Relaxed structures from a DFT study of CF3C(O)CCOH adsorbed on Ir(211)

They can include metastable forms and reference structures, such as a clean host or a free molecule. Learned potentials proposed many of the starting structures, and made any amorphous part.

A slab (C4F3HIr72O2), relaxed in rev-vdW-DF2 with the first 36 atoms held:
82
Lattice="10.5678 0 0 -2.1136 10.3543 0 0 0 27.5" pbc="T T F"
Ir 9.511 0.863 6
Ir 7.397 2.589 6
Ir 5.284 4.314 6
Ir 3.17 6.04 6
Ir 1.057 7.766 6
Ir -1.057 9.492 6
Ir 3.523 0 6.788
Ir 1.409 1.726 6.788
Ir -0.705 3.451 6.788
Ir 7.75 5.177 6.788
Ir 5.636 6.903 6.788
Ir 3.523 8.629 6.788
Ir 5.988 0.863 7.575
Ir 3.875 2.589 7.575
Ir 1.761 4.314 7.575
Ir -0.352 6.04 7.575
Ir 8.102 7.766 7.575
Ir 5.988 9.492 7.575
Ir 0 0 8.363
Ir 8.454 1.726 8.363
Ir 6.341 3.451 8.363
Ir 4.227 5.177 8.363
Ir 2.114 6.903 8.363
Ir 0 8.629 8.363
Ir 2.466 0.863 9.151
Ir 0.352 2.589 9.151
Ir 8.806 4.314 9.151
Ir 6.693 6.04 9.151
Ir 4.579 7.766 9.151
Ir 2.466 9.492 9.151
Ir 7.045 0 9.938
Ir 4.932 1.726 9.938
Ir 2.818 3.451 9.938
Ir 0.705 5.177 9.938
Ir -1.409 6.903 9.938
Ir 7.045 8.629 9.938
Ir 9.496 0.84 10.72
Ir 7.379 2.569 10.719
Ir 5.265 4.287 10.719
Ir 3.161 6.021 10.706
Ir 1.04 7.754 10.714
Ir -1.074 9.473 10.722
Ir 1.389 1.698 11.451
Ir 9.847 3.426 11.455
Ir 7.725 5.154 11.452
Ir 5.624 6.877 11.466
Ir 3.506 8.605 11.462
Ir 1.387 10.338 11.463
Ir -0.36 6.067 12.236
Ir 5.986 0.878 12.26
Ir 3.853 2.61 12.308
Ir 1.794 4.317 12.26
Ir 8.126 7.751 12.279
Ir 6.009 9.493 12.263
Ir 8.463 1.732 13.139
Ir 4.235 5.188 13.12
Ir 2.124 6.908 13.098
Ir 0.005 8.634 13.144
Ir 6.327 3.45 13.154
Ir -2.11 10.345 13.158
Ir 2.465 0.857 13.791
Ir 0.362 2.535 13.765
Ir 8.734 4.302 13.761
Ir 6.697 6.024 13.788
Ir 4.581 7.76 13.781
Ir 2.461 9.482 13.778
Ir 0.562 5.019 14.418
Ir 4.899 1.639 14.516
Ir 6.995 8.557 14.509
Ir 4.878 10.281 14.502
Ir 2.778 3.457 14.594
Ir -1.363 6.878 14.632
C 0.882 5.841 16.161
C -0.168 6.807 16.246
O 2.786 4.437 16.426
C 2.004 5.371 16.862
H -1.033 8.213 17.167
O -0.272 7.609 17.304
F 2.717 7.281 18.075
C 2.409 5.966 18.217
F 3.474 5.345 18.745
F 1.387 5.878 19.101

A slab (C4F3HIr72O2), relaxed in rev-vdW-DF2 with the first 36 atoms held:
82
Lattice="10.5678 0 0 -2.1136 10.3543 0 0 0 27.5" pbc="T T F"
Ir 9.511 0.863 6
Ir 7.397 2.589 6
Ir 5.284 4.314 6
Ir 3.17 6.04 6
Ir 1.057 7.766 6
Ir -1.057 9.492 6
Ir 3.523 0 6.788
Ir 1.409 1.726 6.788
Ir -0.705 3.451 6.788
Ir 7.75 5.177 6.788
Ir 5.636 6.903 6.788
Ir 3.523 8.629 6.788
Ir 5.988 0.863 7.575
Ir 3.875 2.589 7.575
Ir 1.761 4.314 7.575
Ir -0.352 6.04 7.575
Ir 8.102 7.766 7.575
Ir 5.988 9.492 7.575
Ir 0 0 8.363
Ir 8.454 1.726 8.363
Ir 6.341 3.451 8.363
Ir 4.227 5.177 8.363
Ir 2.114 6.903 8.363
Ir 0 8.629 8.363
Ir 2.466 0.863 9.151
Ir 0.352 2.589 9.151
Ir 8.806 4.314 9.151
Ir 6.693 6.04 9.151
Ir 4.579 7.766 9.151
Ir 2.466 9.492 9.151
Ir 7.045 0 9.938
Ir 4.932 1.726 9.938
Ir 2.818 3.451 9.938
Ir 0.705 5.177 9.938
Ir -1.409 6.903 9.938
Ir 7.045 8.629 9.938
Ir 9.494 0.847 10.722
Ir 7.38 2.565 10.719
Ir 5.274 4.299 10.707
Ir 3.16 6.022 10.708
Ir 1.034 7.75 10.7
Ir -1.078 9.477 10.714
Ir 1.386 1.704 11.454
Ir 9.838 3.425 11.46
Ir 7.731 5.151 11.464
Ir 5.614 6.884 11.486
Ir 3.49 8.588 11.471
Ir 1.37 10.318 11.461
Ir -0.35 6.041 12.234
Ir 5.997 0.87 12.251
Ir 3.884 2.596 12.25
Ir 1.766 4.312 12.25
Ir 8.11 7.768 12.26
Ir 5.975 9.469 12.269
Ir 8.467 1.728 13.136
Ir 6.348 3.462 13.133
Ir 4.222 5.158 13.09
Ir 2.117 6.934 13.139
Ir -2.11 10.35 13.135
Ir 0.026 8.661 13.264
Ir 2.456 0.883 13.782
Ir 0.343 2.572 13.785
Ir 8.8 4.306 13.791
Ir 6.676 6.016 13.792
Ir 2.503 9.564 13.778
Ir 4.562 7.749 13.87
Ir 4.886 1.701 14.505
Ir 2.774 3.381 14.498
Ir 0.675 5.104 14.51
Ir 9.123 6.839 14.507
Ir 7.009 8.563 14.506
Ir 4.909 10.324 14.507
C 1.497 6.992 15.116
C 0.259 7.802 15.238
O 3.797 7.124 15.834
C 2.577 6.947 16.087
H -0.659 9.078 16.323
O 0.184 8.581 16.35
C 2.294 6.63 17.575
F 1.032 6.202 17.77
F 3.134 5.671 18.012
F 2.489 7.737 18.321

A slab (C4F3HIr72O2), relaxed in rev-vdW-DF2 with the first 36 atoms held:
82
Lattice="10.5678 0 0 -2.1136 10.3543 0 0 0 27.5" pbc="T T F"
Ir 9.511 0.863 6
Ir 7.397 2.589 6
Ir 5.284 4.314 6
Ir 3.17 6.04 6
Ir 1.057 7.766 6
Ir -1.057 9.492 6
Ir 3.523 0 6.788
Ir 1.409 1.726 6.788
Ir -0.705 3.451 6.788
Ir 7.75 5.177 6.788
Ir 5.636 6.903 6.788
Ir 3.523 8.629 6.788
Ir 5.988 0.863 7.575
Ir 3.875 2.589 7.575
Ir 1.761 4.314 7.575
Ir -0.352 6.04 7.575
Ir 8.102 7.766 7.575
Ir 5.988 9.492 7.575
Ir 0 0 8.363
Ir 8.454 1.726 8.363
Ir 6.341 3.451 8.363
Ir 4.227 5.177 8.363
Ir 2.114 6.903 8.363
Ir 0 8.629 8.363
Ir 2.466 0.863 9.151
Ir 0.352 2.589 9.151
Ir 8.806 4.314 9.151
Ir 6.693 6.04 9.151
Ir 4.579 7.766 9.151
Ir 2.466 9.492 9.151
Ir 7.045 0 9.938
Ir 4.932 1.726 9.938
Ir 2.818 3.451 9.938
Ir 0.705 5.177 9.938
Ir -1.409 6.903 9.938
Ir 7.045 8.629 9.938
Ir 9.5 0.845 10.706
Ir 7.377 2.569 10.712
Ir 5.264 4.289 10.715
Ir 3.154 6.021 10.719
Ir 1.043 7.748 10.717
Ir -1.07 9.472 10.716
Ir 3.505 8.605 11.447
Ir 1.378 1.685 11.468
Ir 9.84 3.434 11.456
Ir 7.724 5.153 11.456
Ir 5.62 6.874 11.46
Ir 1.379 10.31 11.475
Ir 8.112 7.765 12.23
Ir 5.987 9.498 12.24
Ir 6.013 0.849 12.29
Ir 3.881 2.593 12.254
Ir 1.762 4.325 12.25
Ir -0.353 6.056 12.257
Ir 8.464 1.731 13.068
Ir 6.345 3.443 13.135
Ir 4.221 5.194 13.128
Ir 2.088 6.923 13.146
Ir 0.014 0.055 13.23
Ir -0.005 8.681 13.294
Ir 2.503 0.918 13.791
Ir 0.346 2.633 13.788
Ir 8.788 4.288 13.782
Ir 6.687 5.962 13.779
Ir 4.508 7.74 13.759
Ir 2.519 9.501 13.801
Ir 4.89 1.7 14.51
Ir 2.778 3.423 14.502
Ir 0.648 5.126 14.498
Ir 9.107 6.841 14.514
Ir 6.888 8.412 14.521
Ir 4.967 10.334 14.564
C 8.474 9.661 15.139
C -0.914 8.759 15.239
O 8.529 0.446 15.953
C 7.347 9.829 16.067
H 0.613 8.29 16.287
O -0.146 8.908 16.345
C 7.402 9.293 17.509
F 8.065 8.119 17.612
F 6.159 9.103 17.992
F 8.027 10.192 18.305

A slab (C4F3HIr72O2), relaxed in rev-vdW-DF2 with the first 36 atoms held:
82
Lattice="10.5678 0 0 -2.1136 10.3543 0 0 0 27.5" pbc="T T F"
Ir 9.511 0.863 6
Ir 7.397 2.589 6
Ir 5.284 4.314 6
Ir 3.17 6.04 6
Ir 1.057 7.766 6
Ir -1.057 9.492 6
Ir 3.523 0 6.788
Ir 1.409 1.726 6.788
Ir -0.705 3.451 6.788
Ir 7.75 5.177 6.788
Ir 5.636 6.903 6.788
Ir 3.523 8.629 6.788
Ir 5.988 0.863 7.575
Ir 3.875 2.589 7.575
Ir 1.761 4.314 7.575
Ir -0.352 6.04 7.575
Ir 8.102 7.766 7.575
Ir 5.988 9.492 7.575
Ir 0 0 8.363
Ir 8.454 1.726 8.363
Ir 6.341 3.451 8.363
Ir 4.227 5.177 8.363
Ir 2.114 6.903 8.363
Ir 0 8.629 8.363
Ir 2.466 0.863 9.151
Ir 0.352 2.589 9.151
Ir 8.806 4.314 9.151
Ir 6.693 6.04 9.151
Ir 4.579 7.766 9.151
Ir 2.466 9.492 9.151
Ir 7.045 0 9.938
Ir 4.932 1.726 9.938
Ir 2.818 3.451 9.938
Ir 0.705 5.177 9.938
Ir -1.409 6.903 9.938
Ir 7.045 8.629 9.938
Ir 9.497 0.839 10.718
Ir 7.388 2.569 10.71
Ir 5.267 4.299 10.712
Ir 3.159 6.016 10.725
Ir 1.043 7.749 10.713
Ir -1.073 9.468 10.717
Ir 1.387 1.699 11.457
Ir 9.85 3.425 11.451
Ir 7.726 5.151 11.451
Ir 5.598 6.86 11.475
Ir 3.503 8.601 11.453
Ir 1.389 10.334 11.457
Ir 3.878 2.596 12.247
Ir 5.983 0.884 12.256
Ir 1.775 4.316 12.265
Ir -0.341 6.047 12.251
Ir 8.104 7.772 12.255
Ir 5.988 9.495 12.259
Ir 0.008 0 13.145
Ir 8.447 1.721 13.134
Ir 6.367 3.454 13.096
Ir 2.125 6.896 13.127
Ir 0.016 8.621 13.154
Ir 4.264 5.172 13.365
Ir 2.446 0.819 13.763
Ir 0.309 2.561 13.775
Ir 8.804 4.3 13.774
Ir 6.743 6.046 13.781
Ir 4.56 7.797 13.787
Ir 2.455 9.487 13.774
Ir 4.901 1.722 14.545
Ir 0.629 5.1 14.495
Ir 9.126 6.84 14.5
Ir 6.993 8.578 14.501
Ir 4.867 10.305 14.497
Ir 2.664 3.347 14.562
C 4.344 4.692 15.333
C 4.454 3.307 15.803
O 4.295 5.692 16.201
H 4.429 5.287 17.132
F 3.51 0.886 17.221
C 4.444 3.118 17.258
F 5.623 1.108 17.765
C 4.397 1.684 17.862
O 4.533 4.045 18.076
F 4.057 1.727 19.154

A slab (C4F3HIr72O2), relaxed in rev-vdW-DF2 with the first 36 atoms held:
82
Lattice="10.5678 0 0 -2.1136 10.3543 0 0 0 27.5" pbc="T T F"
Ir 9.511 0.863 6
Ir 7.397 2.589 6
Ir 5.284 4.314 6
Ir 3.17 6.04 6
Ir 1.057 7.766 6
Ir -1.057 9.492 6
Ir 3.523 0 6.788
Ir 1.409 1.726 6.788
Ir -0.705 3.451 6.788
Ir 7.75 5.177 6.788
Ir 5.636 6.903 6.788
Ir 3.523 8.629 6.788
Ir 5.988 0.863 7.575
Ir 3.875 2.589 7.575
Ir 1.761 4.314 7.575
Ir -0.352 6.04 7.575
Ir 8.102 7.766 7.575
Ir 5.988 9.492 7.575
Ir 0 0 8.363
Ir 8.454 1.726 8.363
Ir 6.341 3.451 8.363
Ir 4.227 5.177 8.363
Ir 2.114 6.903 8.363
Ir 0 8.629 8.363
Ir 2.466 0.863 9.151
Ir 0.352 2.589 9.151
Ir 8.806 4.314 9.151
Ir 6.693 6.04 9.151
Ir 4.579 7.766 9.151
Ir 2.466 9.492 9.151
Ir 7.045 0 9.938
Ir 4.932 1.726 9.938
Ir 2.818 3.451 9.938
Ir 0.705 5.177 9.938
Ir -1.409 6.903 9.938
Ir 7.045 8.629 9.938
Ir 9.501 0.851 10.719
Ir 7.385 2.572 10.716
Ir 5.271 4.299 10.719
Ir 3.157 6.027 10.717
Ir 1.046 7.743 10.72
Ir -1.072 9.472 10.727
Ir 1.395 1.704 11.446
Ir 9.846 3.433 11.449
Ir 7.727 5.155 11.476
Ir 5.611 6.877 11.478
Ir 3.512 8.599 11.469
Ir 1.393 10.323 11.459
Ir 5.993 0.864 12.249
Ir 5.989 9.491 12.246
Ir 3.88 2.593 12.254
Ir 1.757 4.321 12.255
Ir -0.357 6.059 12.284
Ir 8.107 7.763 12.27
Ir 6.346 3.454 13.138
Ir 4.212 5.147 13.095
Ir 2.101 6.902 13.139
Ir 0.006 8.632 13.136
Ir 8.46 1.721 13.157
Ir 8.453 10.35 13.152
Ir 2.459 0.851 13.776
Ir 0.34 2.559 13.772
Ir 8.813 4.279 13.772
Ir 6.709 6.004 13.848
Ir 2.46 9.481 13.782
Ir 4.517 7.76 13.901
Ir 4.871 1.665 14.5
Ir 2.75 3.371 14.502
Ir 0.683 5.082 14.503
Ir 7.003 8.596 14.507
Ir 4.873 10.351 14.503
Ir 9.157 6.831 14.56
C 4.964 6.973 15.661
C 6.394 6.987 15.761
H 3.255 6.406 16.21
O 4.177 6.424 16.56
O 8.579 6.572 16.553
C 7.334 6.664 16.79
C 6.903 6.394 18.24
F 6.283 5.192 18.309
F 6.034 7.342 18.658
F 7.949 6.378 19.076
